Relaxed point defects in AlGaMg4Na2Te8 (P1)

Each is one defect in a periodic cell, named by the atoms that it adds and removes. Nearby atoms may have rearranged, and its site needn't be the most stable one. Unless it was free, the lattice is the bulk crystal's, which may come from another functional.

One interstitial Al atom (Al4Ga3Mg12Na6Te24, charge +2, atomic moments summing to 0.5 μB), relaxed in r2SCAN+rVV10:
49
Lattice="0.0367 8.0282 -7.4729 9.0406 0.0063 -7.4696 -8.9728 -8.0221 -7.463" pbc="T T T"
Te 0.096 -1.157 -19.629
Al -0.13 1.246 -18.77
Al 2.204 2.678 -16.582
Te -0.056 1.452 -16.086
Te 2.231 -2.382 -15.874
Te -4.179 1.075 -15.863
Te 4.456 1.317 -15.939
Te -2.317 -2.717 -15.667
Te 6.782 5.244 -15.667
Mg -2.342 -5.429 -14.997
Mg -0.096 -1.189 -14.98
Ga -4.445 -1.352 -14.922
Mg -2.289 2.827 -14.838
Na 4.341 3.938 -13.868
Te -4.534 -1.351 -12.299
Te 4.391 -1.298 -12.279
Te 6.798 2.315 -12.306
Te -2.273 -5.615 -12.205
Te -0.021 -1.038 -12.234
Te 4.511 6.608 -12.247
Te -2.122 2.644 -12.081
Te 2.113 2.753 -12.149
Te 2.118 -5.37 -11.825
Mg -4.369 1.198 -11.361
Mg 2.116 -2.486 -11.324
Al 0.045 1.378 -11.295
Mg -4.554 -6.907 -11.17
Na -2.187 -2.809 -11.25
Mg -6.755 -2.552 -11.203
Mg 4.368 1.281 -11.232
Na 6.867 5.113 -11.178
Mg 2.272 5.408 -11.144
Te 0.048 1.134 -8.689
Te 8.793 1.267 -8.614
Te 2.183 -2.809 -8.497
Te 4.423 1.256 -8.476
Te 2.34 5.572 -8.374
Te -2.578 -2.56 -8.276
Na -6.686 -5.361 -8.01
Mg -2.024 2.539 -7.628
Mg -0.177 -1.376 -7.503
Ga 4.558 -1.215 -7.508
Mg -0.023 6.774 -7.492
Ga -4.721 -1.249 -7.404
Na 2.149 2.775 -7.283
Te 0.186 -1.102 -4.771
Te 2.122 2.702 -4.281
Al -0.052 1.285 -3.756
Na -2.17 -2.516 -3.683

Te in place of one Na atom (Al3Ga3Mg12Na5Te25, charge +1), loosely relaxed in r2SCAN+rVV10:
48
Lattice="0.0367 8.0282 -7.4729 9.0406 0.0063 -7.4696 -8.9728 -8.0221 -7.463" pbc="T T T"
Te 0.209 -1.049 -19.631
Al 0.046 1.378 -18.674
Te -0.036 1.356 -16.057
Te -0.038 -6.649 -16.041
Te 2.351 -2.442 -15.9
Te -4.374 1.098 -15.902
Te -2.285 -2.719 -15.641
Te 6.734 5.338 -15.461
Mg 0.011 -1.194 -14.984
Mg -2.246 2.637 -15.02
Mg -2.257 -5.436 -14.911
Ga -4.4 -1.315 -14.92
Na 2.332 2.742 -14.946
Te 4.487 6.649 -12.393
Te 4.618 -1.369 -12.337
Te -4.464 -1.29 -12.299
Te 0.133 -1.072 -12.191
Te -2.199 -5.593 -12.138
Te -2.164 2.382 -12.123
Te 6.832 2.523 -12.149
Te 2.115 -5.229 -11.932
Te 2.17 2.717 -11.949
Mg 2.334 -2.483 -11.288
Mg 4.476 1.183 -11.333
Mg -4.528 -6.857 -11.229
Na -2.113 -2.755 -11.207
Mg -6.686 -2.55 -11.221
Mg -4.681 1.24 -11.206
Al 0.098 1.311 -11.175
Mg 2.303 5.398 -11.182
Na 6.888 5.369 -11.166
Te -1.43 4.931 -10.752
Te 0.002 1.327 -8.562
Te 2.297 -2.47 -8.478
Te 4.593 1.137 -8.525
Te -4.417 1.122 -8.444
Te 2.398 5.578 -8.411
Te -2.401 -2.701 -8.223
Mg -0.098 -1.263 -7.588
Na -6.684 -5.274 -7.455
Ga -4.552 -1.301 -7.451
Ga 4.378 -1.234 -7.535
Mg -2.233 2.469 -7.455
Mg 0.133 6.889 -7.462
Na 2.345 2.759 -7.436
Te 0.216 -0.997 -4.727
Te 2.149 2.717 -4.446
Al -0.038 1.454 -3.703

Te in place of one Na atom (Al3Ga3Mg12Na5Te25, charge +3), relaxed in r2SCAN+rVV10:
48
Lattice="0.0367 8.0282 -7.4729 9.0406 0.0063 -7.4696 -8.9728 -8.0221 -7.463" pbc="T T T"
Te 0.124 -1.051 -19.621
Al -0.113 1.329 -18.682
Te 0.006 1.45 -16.09
Te -0.193 -6.56 -15.992
Te 2.348 -2.45 -15.937
Te 4.442 1.017 -15.881
Te -4.344 1.083 -15.94
Te -2.383 -2.531 -15.798
Te 6.737 5.159 -15.581
Mg -0.1 -1.103 -14.99
Ga -4.576 -1.392 -14.855
Mg -2.181 2.668 -14.868
Mg -2.311 -5.074 -14.73
Na 2.333 2.861 -14.725
Te 4.612 -1.474 -12.291
Te -4.487 -1.419 -12.269
Te 0.279 -1.017 -12.269
Te 4.517 6.759 -12.304
Te 6.812 2.405 -12.191
Te -2.148 2.404 -12.118
Te -2.252 -5.4 -12.017
Te 2.105 -5.343 -11.866
Te 2.236 2.731 -11.731
Mg -4.635 -6.726 -11.362
Na 6.839 5.228 -11.352
Mg -6.779 -2.619 -11.348
Mg 4.506 1.119 -11.317
Na -1.962 -2.546 -11.165
Mg 2.326 -2.5 -11.208
Mg -4.437 1.119 -11.197
Al 0.06 1.336 -11.165
Mg 2.349 5.49 -11.161
Te 5.259 0.911 -8.583
Te -0.047 1.306 -8.558
Te 2.404 -2.382 -8.429
Te 2.268 5.542 -8.356
Te -2.276 -2.711 -8.212
Na 2.599 2.519 -7.815
Te -6.634 -5.282 -7.457
Mg -2.322 2.421 -7.506
Ga -4.366 -1.381 -7.405
Ga 4.629 -1.405 -7.436
Mg 0.022 -1.203 -7.418
Mg -0.088 6.742 -7.446
Te 0.125 -1.117 -4.612
Te 2.065 2.73 -4.635
Al -0.022 1.349 -3.867
Na -2.072 -2.829 -3.607

Te in place of one Na atom (Al3Ga3Mg12Na5Te25, charge -1), loosely relaxed in r2SCAN+rVV10:
48
Lattice="0.0367 8.0282 -7.4729 9.0406 0.0063 -7.4696 -8.9728 -8.0221 -7.463" pbc="T T T"
Te 0.232 -1.012 -19.768
Al -0.003 1.356 -18.694
Te -0.123 1.328 -16.066
Te -0.097 -6.598 -16.036
Te -4.483 1.08 -15.982
Te 6.637 5.29 -15.935
Te 2.309 -2.371 -15.805
Te 4.514 1.163 -15.79
Te -2.386 -2.722 -15.509
Mg -2.344 2.604 -14.974
Mg -2.348 -5.479 -14.873
Ga -4.57 -1.292 -14.919
Mg -0.06 -1.186 -14.886
Na 2.168 2.745 -14.751
Te -4.437 -1.086 -12.291
Te 4.567 6.342 -12.259
Te 4.769 -1.588 -12.238
Te -2.335 -5.754 -12.109
Te 0.116 -1.181 -12.117
Te -2.069 2.567 -12.146
Te 6.733 2.619 -12.114
Te 2.101 -5.231 -11.87
Te -6.739 -4.931 -11.837
Te 2.318 2.347 -11.774
Na -2.232 -2.868 -11.386
Mg -4.8 -7.052 -11.32
Mg 2.372 -2.494 -11.181
Mg 2.236 5.102 -11.231
Mg -6.626 -2.248 -11.118
Mg 4.649 0.937 -11.103
Al 0.01 1.238 -11.145
Mg -4.502 1.442 -11.12
Na 7.067 5.408 -11.005
Te -0.237 1.129 -8.546
Te -2.501 -2.749 -8.38
Te 2.301 -2.5 -8.389
Te 2.268 5.512 -8.421
Te 4.498 1.006 -8.295
Mg -0.142 6.785 -7.673
Mg -2.312 2.651 -7.486
Na -6.732 -5.254 -7.414
Ga 4.542 -1.488 -7.414
Ga -4.507 -1.308 -7.368
Na 2.092 2.626 -7.415
Mg -0.143 -1.481 -7.322
Te 1.045 -0.166 -4.901
Te -0.429 -2.624 -4.66
Al -0.03 1.807 -3.685

Te in place of one Na atom (Al3Ga3Mg12Na5Te25, charge +2, atomic moments summing to 0.6 μB), relaxed in r2SCAN+rVV10:
48
Lattice="0.0367 8.0282 -7.4729 9.0406 0.0063 -7.4696 -8.9728 -8.0221 -7.463" pbc="T T T"
Te 0.243 -1.011 -19.622
Al 0.019 1.375 -18.657
Te -0.099 1.361 -16.06
Te -4.249 1.052 -15.984
Te 4.492 1.047 -15.871
Te -2.31 -2.652 -15.758
Te 2.382 -2.56 -15.842
Te 6.706 5.244 -15.585
Mg 0.004 -1.204 -14.982
Mg -2.245 -5.274 -14.852
Ga -4.469 -1.415 -14.887
Mg -2.19 2.72 -14.837
Na 2.267 2.759 -14.811
Te 4.575 -1.37 -12.293
Te -4.477 -1.34 -12.291
Te 4.515 6.732 -12.302
Te 0.196 -1.002 -12.226
Te 6.848 2.469 -12.168
Te -2.148 -5.461 -12.11
Te -2.156 2.491 -12.089
Te 2.178 -5.224 -11.755
Te 2.213 2.748 -11.81
Mg -4.552 -6.727 -11.417
Mg 4.518 1.195 -11.259
Na 6.917 5.324 -11.325
Mg -6.699 -2.572 -11.202
Na -2.034 -2.62 -11.193
Mg 2.307 -2.412 -11.188
Mg -4.455 1.194 -11.179
Al 0.047 1.376 -11.178
Mg 2.32 5.486 -11.202
Te 8.854 1.303 -8.685
Te -0.09 1.32 -8.571
Te 4.844 1.036 -8.479
Te 2.374 -2.454 -8.407
Te 2.322 5.602 -8.403
Te -2.318 -2.688 -8.225
Na 2.42 2.652 -7.692
Mg 0.004 -1.22 -7.496
Mg -2.333 2.495 -7.488
Te -6.712 -5.902 -7.355
Ga -4.452 -1.376 -7.425
Ga 4.553 -1.352 -7.447
Mg -0.054 6.727 -7.441
Te 0.122 -1.102 -4.701
Te 2.135 2.775 -4.587
Al 0.034 1.362 -3.95
Na -2.122 -2.723 -3.614

Te in place of one Mg atom (Al3Ga3Mg11Na6Te25, charge +2), relaxed in r2SCAN+rVV10:
48
Lattice="0.0367 8.0282 -7.4729 9.0406 0.0063 -7.4696 -8.9728 -8.0221 -7.463" pbc="T T T"
Te 0.187 -1.182 -19.643
Te 2.251 2.434 -19.584
Al 0.037 1.236 -18.712
Te 0.056 1.417 -16.104
Te -4.354 1.034 -15.878
Te 6.717 5.328 -15.816
Te 2.35 -2.421 -15.75
Te -2.232 -2.694 -15.643
Mg -0.008 -1.111 -15.016
Mg -2.216 2.535 -15.02
Na 2.403 2.838 -15.026
Mg -2.203 -5.389 -14.883
Ga -4.419 -1.386 -14.915
Te 4.564 6.634 -12.374
Te -4.457 -1.573 -12.288
Te 4.612 -1.095 -12.255
Te -2.134 2.187 -12.237
Te 6.837 2.349 -12.198
Te -2.141 -5.59 -12.11
Te 0.059 -0.91 -12.107
Te 2.194 2.837 -12.017
Te -6.831 -5.352 -11.681
Te 2.319 -2.555 -11.251
Mg -4.486 0.977 -11.259
Mg -4.475 -6.879 -11.204
Na 6.894 5.178 -11.184
Mg 2.313 5.529 -11.215
Mg -6.731 -2.605 -11.107
Mg 4.448 1.477 -11.068
Al 0.128 1.552 -11.106
Na -2.068 -2.818 -11.035
Te 8.847 1.24 -8.556
Te -4.387 1.127 -8.478
Te 0.025 1.532 -8.524
Te 2.394 5.529 -8.443
Te 2.336 -2.242 -8.344
Te 4.534 1.243 -8.327
Te -2.364 -2.694 -8.039
Na -6.742 -5.353 -7.69
Ga -4.515 -1.265 -7.503
Ga 4.71 -1.201 -7.495
Mg -0.169 -1.016 -7.478
Mg -2.289 2.653 -7.491
Mg 0.029 6.731 -7.507
Na 2.324 2.853 -7.155
Te 0.099 -1.113 -4.715
Na -2.148 -2.945 -3.913
Al -0.027 1.283 -3.679

Te in place of one Mg atom (Al3Ga3Mg11Na6Te25, charge +1, atomic moments summing to 0.6 μB), relaxed in r2SCAN+rVV10:
48
Lattice="0.0367 8.0282 -7.4729 9.0406 0.0063 -7.4696 -8.9728 -8.0221 -7.463" pbc="T T T"
Te 0.149 -1.244 -19.596
Te 2.282 2.321 -19.53
Al 0.065 1.195 -18.701
Te 0.037 1.39 -16.096
Te 2.421 -2.419 -15.788
Te -4.327 1.053 -15.836
Te 6.695 5.348 -15.683
Te -2.253 -2.739 -15.633
Mg 0.001 -1.151 -15.084
Mg -2.189 2.579 -14.979
Na 2.397 2.769 -14.977
Mg -2.244 -5.447 -14.873
Ga -4.409 -1.378 -14.887
Te -4.41 -1.589 -12.266
Te 4.587 -1.05 -12.336
Te 4.516 6.687 -12.309
Te 0.001 -0.799 -12.24
Te -2.155 2.383 -12.182
Te 6.829 2.375 -12.165
Te -2.116 -5.618 -12.101
Te 2.191 2.877 -11.962
Te 2.244 -2.532 -11.803
Mg -4.422 0.985 -11.276
Mg -4.475 -6.841 -11.161
Na 6.808 5.187 -11.168
Mg 2.274 5.575 -11.18
Na -1.954 -2.822 -11.091
Mg -6.709 -2.61 -11.123
Al 0.092 1.59 -11.108
Mg 4.432 1.473 -11.047
Te -4.352 1.152 -8.502
Te 8.877 1.277 -8.534
Te 0.02 1.455 -8.523
Te 2.358 -2.41 -8.424
Te 2.375 5.575 -8.399
Te 4.518 1.172 -8.317
Te -2.28 -2.679 -8.108
Na -6.715 -5.34 -7.588
Ga -4.418 -1.244 -7.553
Ga 4.526 -1.297 -7.459
Mg 0.032 -1.128 -7.479
Mg -2.252 2.644 -7.474
Mg -0.006 6.761 -7.459
Na 2.316 2.845 -7.215
Te 0.038 -1.105 -4.68
Te 2.138 2.668 -4.254
Na -2.251 -2.821 -3.74
Al -0.036 1.296 -3.667

Na in place of one Te atom (Al3Ga3Mg12Na7Te23, charge +1), relaxed in r2SCAN+rVV10:
48
Lattice="0.0367 8.0282 -7.4729 9.0406 0.0063 -7.4696 -8.9728 -8.0221 -7.463" pbc="T T T"
Te 0.207 -1.093 -19.603
Al 0.009 1.318 -18.655
Te -0.021 1.424 -16.033
Te -0.074 -6.735 -15.936
Te 2.519 -2.007 -15.748
Te -2.234 -2.762 -15.578
Te -4.416 1.118 -15.626
Te 6.666 5.299 -15.588
Na 2.74 2.343 -15.183
Mg -2.317 -5.509 -14.861
Ga -4.398 -1.467 -14.868
Mg 0.028 -1.136 -14.908
Mg -2.162 2.784 -14.949
Mg -4.751 1.335 -12.704
Te -4.484 -1.378 -12.216
Te 4.448 -1.294 -12.223
Te 4.487 6.651 -12.185
Te -2.297 -5.755 -12.085
Te 0.006 -1.061 -12.073
Te -2.214 2.542 -12.11
Te 2.19 2.708 -12.054
Te 2.003 -5.199 -12.004
Te 6.775 2.426 -11.98
Te -6.888 -5.216 -11.662
Al 0.055 1.417 -11.289
Mg 2.262 5.397 -11.178
Mg -4.669 -6.85 -11.067
Na -2.086 -3.021 -11.117
Mg 2.251 -2.483 -11.137
Mg 4.389 1.157 -11.057
Na 6.911 5.306 -11.125
Mg -6.746 -2.453 -10.966
Na -2.68 0.002 -10.016
Te -0.185 1.311 -8.619
Te 2.37 5.487 -8.363
Te 2.372 -2.629 -8.316
Te 4.438 1.095 -8.275
Te -2.39 -2.532 -8.124
Na -6.876 -4.915 -7.679
Mg 0.029 -1.309 -7.466
Mg 0.001 6.753 -7.443
Ga 4.459 -1.349 -7.349
Ga -4.329 -0.464 -7.346
Mg -2.145 2.678 -7.225
Na 2.144 2.684 -7.218
Te 0.149 -1.047 -4.667
Na -2.192 -2.614 -3.672
Al -0.041 1.329 -3.613

Na in place of one Te atom (Al3Ga3Mg12Na7Te23, charge +3), relaxed in r2SCAN+rVV10:
48
Lattice="0.0367 8.0282 -7.4729 9.0406 0.0063 -7.4696 -8.9728 -8.0221 -7.463" pbc="T T T"
Te 0.128 -1.059 -19.731
Al 0 1.329 -18.641
Te 2.253 -2.22 -15.954
Te -0.059 1.499 -16.039
Te -4.449 0.946 -15.821
Te -2.122 -2.796 -15.736
Ga -4.298 -1.586 -15.065
Mg -0.039 -1.034 -14.932
Mg -2.041 -5.411 -14.816
Mg -2.327 2.496 -14.806
Na 2.394 2.532 -14.684
Na 7.127 7.104 -14.606
Mg -6.965 -0.111 -14.156
Te 4.428 6.624 -12.452
Te -4.696 -1.3 -12.439
Te 4.312 -1.344 -12.317
Te 2.117 -5.475 -12.17
Te -0.063 -1.157 -12.163
Te -2.231 -5.57 -12.076
Te -2.149 2.406 -12.009
Te 6.869 2.395 -12.041
Te 2.126 2.697 -11.757
Mg 2.099 -2.7 -11.429
Mg 4.412 1.19 -11.274
Mg -4.545 -6.87 -11.17
Mg -6.827 -2.611 -11.22
Mg -4.524 1.216 -11.229
Na 6.862 5.258 -11.245
Na -2.394 -2.706 -11.094
Al 0.022 1.229 -11.135
Mg 2.25 5.406 -11.103
Te 2.22 -2.773 -8.546
Te 4.827 0.91 -8.499
Te 0.232 1.099 -8.513
Te 8.981 1.088 -8.491
Te -4.357 1.096 -8.435
Te 2.342 5.573 -8.339
Te -2.505 -2.823 -8.092
Na -6.739 -5.063 -7.951
Mg -0.099 -1.496 -7.556
Ga -4.588 -1.321 -7.461
Ga 3.564 -0.979 -7.376
Na 2.53 2.738 -7.412
Mg -2.039 1.648 -7.184
Te 0.223 -1.081 -4.764
Te 2.15 2.682 -4.361
Na -2.177 -2.696 -4.336
Al 0.043 1.272 -3.644

Na in place of one Te atom (Al3Ga3Mg12Na7Te23, charge -1), relaxed in r2SCAN+rVV10:
48
Lattice="0.0367 8.0282 -7.4729 9.0406 0.0063 -7.4696 -8.9728 -8.0221 -7.463" pbc="T T T"
Te 0.151 -1.14 -19.584
Al 0.063 1.298 -18.647
Te 0.064 1.326 -16.03
Te 2.61 -2.109 -15.781
Te -4.357 1.192 -15.839
Te 6.721 5.224 -15.551
Te -2.317 -2.707 -15.508
Na 2.77 2.281 -15.085
Mg 0.111 -1.25 -14.955
Mg -2.123 2.66 -14.993
Mg -2.327 -5.493 -14.928
Ga -4.434 -1.204 -14.778
Te 6.766 2.322 -12.371
Te -2.227 -5.787 -12.16
Te -2.067 2.547 -12.193
Te 4.554 6.632 -12.241
Te 4.433 -1.476 -12.095
Te -4.584 -0.963 -12.144
Te 0.06 -1.046 -12.111
Te 2.013 -5.2 -11.998
Te 2.324 2.696 -11.973
Te -6.861 -5.215 -11.777
Na -2.318 -2.96 -11.502
Al 0.132 1.449 -11.274
Mg -4.614 -6.873 -11.155
Mg 2.336 5.423 -11.168
Mg 4.571 1.064 -11.116
Na 6.882 5.095 -11.13
Mg 2.173 -2.551 -11.038
Mg -6.681 -2.437 -11.026
Mg -4.608 1.829 -10.737
Na -2.346 -0.269 -10.109
Te 8.872 1.338 -8.616
Te -0.216 1.366 -8.629
Te -2.185 -2.722 -8.323
Te 4.428 1.078 -8.317
Te 2.385 5.622 -8.341
Te 2.38 -2.667 -8.245
Mg -2.903 2.27 -8.003
Na -6.741 -5.042 -7.609
Mg 0.062 -1.276 -7.513
Mg -0.041 6.801 -7.459
Ga 4.546 -1.404 -7.426
Ga -4.083 -0.667 -7.273
Na 2.118 2.779 -7.337
Te 0.195 -1.073 -4.712
Al -0.088 1.359 -3.792
Na -2.11 -2.654 -3.62

Na in place of one Te atom (Al3Ga3Mg12Na7Te23, charge -3), relaxed in r2SCAN+rVV10:
48
Lattice="0.0367 8.0282 -7.4729 9.0406 0.0063 -7.4696 -8.9728 -8.0221 -7.463" pbc="T T T"
Te 0.08 -1.213 -19.713
Al 0.076 1.233 -18.796
Te 5.078 2.475 -16.261
Te -0.001 1.17 -16.18
Te 2.545 -2.395 -15.84
Te -4.359 1.151 -15.724
Te -2.198 -2.7 -15.42
Na 2.268 2.779 -15.257
Mg -2.08 2.628 -15.081
Mg 0.202 -1.322 -14.981
Mg -2.244 -5.467 -14.919
Ga -4.438 -1.319 -14.8
Na 4.83 4.665 -14.21
Te 6.985 2.442 -12.361
Te -1.89 2.475 -12.316
Te 0.319 -1.143 -12.202
Te -2.18 -5.606 -12.109
Te 2.111 -5.306 -12.069
Te -4.547 -1.204 -12.145
Te 2.25 2.767 -12.118
Te 4.521 6.657 -12.102
Te 4.692 -1.421 -11.786
Te -6.838 -5.39 -11.658
Al 0.207 1.28 -11.284
Mg 4.567 1.309 -11.338
Mg -4.376 1.509 -11.326
Na -2.08 -2.679 -11.214
Mg -6.786 -2.541 -11.094
Mg -4.465 -6.919 -11.045
Mg 2.354 -2.648 -11.002
Mg 2.352 5.446 -11.027
Na 6.829 5.192 -10.94
Na -2.177 4.936 -10.485
Ga 5.076 -1.131 -8.718
Te 0.016 1.103 -8.687
Te 4.484 1.569 -8.605
Te 8.749 0.941 -8.522
Te 2.363 -2.279 -8.295
Te -2.296 -2.754 -8.226
Te 2.376 5.494 -8.223
Na -6.927 -5.305 -7.713
Mg -1.477 3.215 -7.706
Mg -0.402 6.147 -7.598
Mg -0.061 -1.398 -7.393
Ga -4.237 -0.717 -7.302
Na 2.141 2.638 -7.22
Te 0.003 -1.273 -4.54
Al -0.058 1.19 -3.662

Na in place of one Te atom (Al3Ga3Mg12Na7Te23, charge +2, atomic moments summing to 0.6 μB), loosely relaxed in r2SCAN+rVV10:
48
Lattice="0.0367 8.0282 -7.4729 9.0406 0.0063 -7.4696 -8.9728 -8.0221 -7.463" pbc="T T T"
Te 0.153 -1.087 -19.756
Al 0.022 1.306 -18.672
Te -0.059 1.491 -16.063
Te 2.26 -2.243 -15.976
Te -4.453 0.972 -15.786
Te -2.086 -2.777 -15.706
Ga -4.277 -1.572 -15.058
Mg -2.122 -5.457 -14.934
Mg -0.004 -1.027 -14.939
Mg -2.313 2.516 -14.813
Na 2.385 2.623 -14.725
Na 6.877 7.143 -14.467
Mg -6.964 -0.096 -14.165
Te -4.646 -1.311 -12.418
Te 4.5 6.567 -12.397
Te 4.302 -1.313 -12.326
Te 2.135 -5.483 -12.198
Te -0.036 -1.141 -12.175
Te -2.207 -5.638 -12.146
Te 6.908 2.367 -12.064
Te -2.13 2.456 -12.017
Te 2.15 2.709 -11.779
Mg 2.115 -2.688 -11.343
Mg -6.796 -2.639 -11.251
Mg -4.489 -6.974 -11.152
Mg -4.498 1.222 -11.247
Mg 4.442 1.214 -11.187
Al 0.045 1.254 -11.158
Na 6.896 5.231 -11.212
Na -2.329 -2.788 -11.145
Mg 2.333 5.421 -11.082
Te 2.316 -2.733 -8.556
Te 4.804 0.928 -8.465
Te 8.936 0.975 -8.52
Te 0.224 1.091 -8.543
Te -4.381 1.097 -8.449
Te 2.365 5.564 -8.309
Te -2.518 -2.816 -8.131
Na -6.859 -5.091 -7.972
Mg -0.041 -1.574 -7.684
Ga -4.6 -1.317 -7.461
Na 2.552 2.718 -7.402
Mg -2.045 1.608 -7.203
Ga 3 -0.588 -7.068
Te 0.303 -1.106 -4.856
Na -2.161 -2.624 -4.295
Te 2.2 2.637 -4.33
Al 0.07 1.221 -3.667

Na in place of one Ga atom (Al3Ga2Mg12Na7Te24, charge -1, atomic moments summing to 0.6 μB), relaxed in r2SCAN+rVV10:
48
Lattice="0.0367 8.0282 -7.4729 9.0406 0.0063 -7.4696 -8.9728 -8.0221 -7.463" pbc="T T T"
Te 0.096 -0.997 -19.814
Al 0.072 1.342 -18.68
Te 0.05 -6.469 -16.086
Te 2.008 -2.664 -16.106
Te 0.117 1.07 -16.085
Te 4.525 1.42 -15.963
Te -4.259 1.107 -15.907
Te 6.815 5.366 -15.732
Te -2.456 -2.768 -15.576
Mg -1.988 2.45 -14.97
Mg -0.102 -1.417 -14.901
Ga -4.507 -1.271 -14.852
Mg -2.23 -5.465 -14.846
Na 2.199 2.683 -14.699
Te 4.31 -1.343 -12.345
Te -4.586 -1.203 -12.235
Te -2.077 2.439 -12.18
Te 6.842 2.469 -12.176
Te 4.604 6.655 -12.249
Te -2.154 -5.503 -12.067
Te 0.225 -1.077 -12.125
Te 2.089 -5.208 -11.913
Te 2.229 2.729 -11.701
Mg -6.863 -2.546 -11.359
Mg -4.495 -6.81 -11.236
Na -2.155 -2.616 -11.169
Mg 4.556 1.095 -11.184
Mg -4.531 1.424 -11.185
Mg 2.328 5.499 -11.184
Al 0.048 1.334 -11.134
Na 7.009 5.269 -11.086
Mg 2.32 -2.567 -10.98
Te -0.117 1.264 -8.528
Te 4.645 1.066 -8.369
Te 2.308 5.658 -8.386
Te -1.83 -2.987 -8.24
Te 2.448 -2.521 -8.215
Na -4.362 -1.471 -7.828
Mg -0.032 6.986 -7.65
Na 2.285 2.748 -7.625
Mg -2.326 2.629 -7.531
Na -6.513 -5.281 -7.37
Ga 4.641 -1.369 -7.417
Mg 0.101 -1.263 -7.395
Te 0.105 -1.058 -4.596
Te 2.194 2.716 -4.587
Na -2.316 -2.705 -3.844
Al 0.025 1.426 -3.787

Mg in place of one Te atom (Al3Ga3Mg13Na6Te23, charge +2), loosely relaxed in r2SCAN+rVV10:
48
Lattice="0.0367 8.0282 -7.4729 9.0406 0.0063 -7.4696 -8.9728 -8.0221 -7.463" pbc="T T T"
Te 0.358 -1.052 -19.656
Al 0.039 1.304 -18.614
Te -0.065 -6.657 -15.98
Te -0.005 1.352 -15.981
Te 2.435 -2.231 -15.778
Te 6.72 5.494 -15.754
Te -2.211 -2.784 -15.511
Te -4.431 1.048 -15.546
Na 2.667 2.471 -15.124
Mg 0.034 -1.183 -14.851
Mg -2.319 -5.529 -14.846
Ga -4.341 -1.507 -14.758
Mg -2.171 2.628 -14.844
Mg -4.876 1.228 -12.616
Te 4.343 -0.991 -12.545
Te 4.464 6.598 -12.225
Te -2.294 -5.89 -12.082
Te -4.386 -1.435 -12.026
Te -0.065 -1.008 -11.995
Te 6.825 2.627 -11.981
Te 2.098 2.839 -11.998
Te 2.03 -5.151 -11.875
Te -2.341 2.439 -11.943
Mg 2.321 -2.347 -11.243
Mg 4.417 1.345 -11.154
Al 0.039 1.478 -11.233
Na -1.915 -3.217 -11.07
Mg 2.215 5.501 -11.078
Na 6.982 5.527 -11.053
Mg -4.67 -6.935 -11.034
Mg -6.748 -2.61 -11.001
Mg -2.635 -0.109 -10.005
Te -0.413 1.191 -8.596
Te 2.435 -2.551 -8.418
Te 4.45 1.144 -8.367
Te 2.411 5.46 -8.256
Te -2.299 -2.68 -8.114
Ga -4.402 -0.699 -7.819
Na -6.855 -5.048 -7.509
Mg 0.059 6.85 -7.494
Mg 0.094 -1.404 -7.375
Ga 4.489 -1.278 -7.387
Na 2.085 2.579 -7.327
Mg -1.914 3.054 -7.166
Te 0.038 -1.061 -4.601
Te 2.125 2.706 -4.317
Na -2.475 -2.567 -3.894
Al -0.054 1.369 -3.652

Ga in place of one Te atom (Al3Ga4Mg12Na6Te23, charge +1), relaxed in r2SCAN+rVV10:
48
Lattice="0.0367 8.0282 -7.4729 9.0406 0.0063 -7.4696 -8.9728 -8.0221 -7.463" pbc="T T T"
Te 0.254 -1.061 -19.665
Te 2.315 2.674 -19.157
Al 0.088 1.31 -18.631
Te 0.03 -6.523 -15.977
Te -0.02 1.347 -16.017
Te -4.525 1.08 -15.892
Te 2.468 -2.233 -15.797
Te -2.295 -2.73 -15.736
Te 6.73 5.521 -15.688
Ga -4.482 -1.425 -15.063
Na 2.644 2.432 -15.104
Mg -2.309 2.59 -15.149
Mg -0.013 -1.237 -14.973
Mg -2.257 -5.398 -14.876
Te -4.493 -1.552 -12.456
Te -2.167 2.526 -12.327
Te 4.49 6.694 -12.247
Te -2.134 -5.593 -12.091
Te 4.461 -1.327 -12.077
Te 0.095 -1.132 -12.149
Te 6.786 2.459 -12.015
Te 2.139 2.689 -11.984
Mg -4.409 1.044 -11.639
Al -0.034 1.339 -11.375
Mg 2.239 5.443 -11.262
Mg -4.567 -6.768 -11.226
Na 6.928 5.362 -11.242
Na -2.134 -2.794 -11.078
Mg 2.245 -2.565 -11.075
Mg -6.708 -2.523 -11.091
Mg 4.396 1.213 -11.068
Ga -3.212 -0.022 -9.275
Te -0.549 1.203 -8.705
Te 2.274 5.474 -8.479
Te 2.366 -2.547 -8.271
Te 4.495 1.185 -8.292
Te -2.389 -2.576 -8.073
Na 2.01 2.614 -7.511
Mg 0.082 6.95 -7.52
Mg 0.015 -1.294 -7.399
Ga 4.476 -1.255 -7.376
Na -6.663 -5.068 -7.271
Ga -4.55 -0.749 -7.192
Mg -1.894 3.059 -7.149
Te 0.1 -0.992 -4.644
Te 2.105 2.804 -4.475
Na -2.135 -2.733 -3.754
Al 0.028 1.425 -3.654
